Relaxed crystal structures

NpTe (Pm-3m), relaxed in r2SCAN+rVV10:
{"group": "Pm-3m", "cell": {"a": 3.826}, "sites": [["Np", "1a", 0, 0, 0], ["Te", "1b", 0.5, 0.5, 0.5]]}

BaCd (Pm-3m), relaxed in r2SCAN+rVV10:
{"group": "Pm-3m", "cell": {"a": 4.196}, "sites": [["Ba", "1a", 0, 0, 0], ["Cd", "1b", 0.5, 0.5, 0.5]]}

LiAl (Pm-3m), relaxed in r2SCAN+rVV10:
{"group": "Pm-3m", "cell": {"a": 3.121}, "sites": [["Li", "1a", 0, 0, 0], ["Al", "1b", 0.5, 0.5, 0.5]]}

TlBi (Pm-3m), relaxed in HSE06:
{"group": "Pm-3m", "cell": {"a": 3.926}, "sites": [["Tl", "1a", 0, 0, 0], ["Bi", "1b", 0.5, 0.5, 0.5]]}

LiCu (Pm-3m), relaxed in r2SCAN+rVV10:
{"group": "Pm-3m", "cell": {"a": 2.899}, "sites": [["Li", "1a", 0, 0, 0], ["Cu", "1b", 0.5, 0.5, 0.5]]}

HfBe (Pm-3m), relaxed in r2SCAN+rVV10:
{"group": "Pm-3m", "cell": {"a": 3.106}, "sites": [["Hf", "1a", 0, 0, 0], ["Be", "1b", 0.5, 0.5, 0.5]]}

FeRh (Pm-3m), relaxed in r2SCAN+rVV10:
{"group": "Pm-3m", "cell": {"a": 2.982}, "sites": [["Fe", "1a", 0, 0, 0], ["Rh", "1b", 0.5, 0.5, 0.5]]}
